Relaxed crystal structures

SrCrO4 (P21/c), relaxed in r2SCAN:
{"group": "P2_1/n", "cell": {"a": 7.09, "b": 7.392, "c": 6.734, "beta": 103.16}, "sites": [["Sr", "4e", 0.2269, 0.1578, 0.3979], ["Cr", "4e", 0.1971, 0.1652, 0.8852], ["O", "4e", 0.2568, 0.0046, 0.0565], ["O", "4e", 0.1197, 0.3382, -0.0001], ["O", "4e", 0.0239, 0.1019, 0.6938], ["O", "4e", 0.3784, 0.2202, 0.7855]]}

Sr2Sb2O5 (P21/m), relaxed in r2SCAN:
{"group": "P2_1/m", "cell": {"a": 7.634, "b": 6.092, "c": 7.322, "beta": 104.61}, "sites": [["Sr", "2e", 0.1545, 0.25, 0.6239], ["Sr", "2e", 0.6596, 0.25, 0.6398], ["Sb", "2e", 0.0335, 0.25, 0.1316], ["Sb", "2e", 0.5363, 0.25, 0.1405], ["O", "2e", 0.7614, 0.25, 0.0449], ["O", "4f", 0.0756, 0.0184, 0.318], ["O", "4f", 0.5882, 0.0181, 0.3262]]}

SrFe2O4 (P21), relaxed in r2SCAN:
{"group": "P2_1", "cell": {"a": 8.517, "b": 8.993, "c": 5.383, "beta": 94.56}, "sites": [["Sr", "2a", 0.4889, 0, 0.2483], ["Sr", "2a", 0.0371, 0.9911, 0.197], ["Fe", "2a", 0.1936, 0.8223, 0.7009], ["Fe", "2a", 0.7971, 0.8339, 0.7255], ["Fe", "2a", 0.7212, 0.6648, 0.2236], ["Fe", "2a", 0.6754, 0.1651, 0.8128], ["O", "2a", 0.264, 0.155, 0.4295], ["O", "2a", 0.7275, 0.3192, 0.6083], ["O", "2a", 0.349, 0.4829, 0.3418], ["O", "2a", 0.2661, 0.9758, 0.9119], ["O", "2a", 0.1441, 0.2826, 0.9434], ["O", "2a", 0.2135, 0.6429, 0.8746], ["O", "2a", 0.478, 0.2258, 0.8991], ["O", "2a", 0.9899, 0.8891, 0.6215]]}

SrFe2O4 (P21/c), relaxed in r2SCAN:
{"group": "P2_1/n", "cell": {"a": 8.012, "b": 18.819, "c": 5.21, "beta": 90.48}, "sites": [["Sr", "4e", 0.0184, 0.1191, 0.8181], ["Sr", "4e", 0.0083, 0.3656, 0.2733], ["Fe", "4e", 0.2407, 0.9545, 0.7867], ["Fe", "4e", 0.2171, 0.043, 0.302], ["Fe", "4e", 0.2178, 0.206, 0.2983], ["Fe", "4e", 0.2841, 0.2895, 0.8182], ["O", "4e", 0.2925, 0.0418, 0.6397], ["O", "4e", 0.2638, 0.9569, 0.1449], ["O", "4e", 0.224, 0.2043, 0.6542], ["O", "4e", 0.2972, 0.2919, 0.1764], ["O", "4e", 0.2913, 0.1239, 0.1358], ["O", "4e", 0.1517, 0.3688, 0.7659], ["O", "4e", -0.013, 0.0544, 0.2744], ["O", "4e", -0.0018, 0.2107, 0.1959]]}

SrFe2O4 (Pca21), relaxed in r2SCAN:
{"group": "Pca2_1", "cell": {"a": 18.752, "b": 8.075, "c": 5.307}, "sites": [["Sr", "4a", 0.8604, 0.7694, 0.77], ["Sr", "4a", 0.1192, 0.7402, 0.2529], ["Fe", "4a", 0.7927, 0.9982, 0.2722], ["Fe", "4a", 0.9586, 0.9704, 0.2408], ["Fe", "4a", 0.7912, 0.5408, 0.2723], ["Fe", "4a", 0.9563, 0.553, 0.2694], ["O", "4a", 0.7916, 0.0545, 0.6107], ["O", "4a", 0.9543, 0.9704, 0.5938], ["O", "4a", 0.8755, 0.0688, 0.1189], ["O", "4a", 0.7926, 0.4764, 0.936], ["O", "4a", 0.9698, 0.4194, 0.994], ["O", "4a", 0.8742, 0.5024, 0.455], ["O", "4a", 0.7886, 0.7699, 0.2595], ["O", "4a", 0.9496, 0.7576, 0.1192]]}
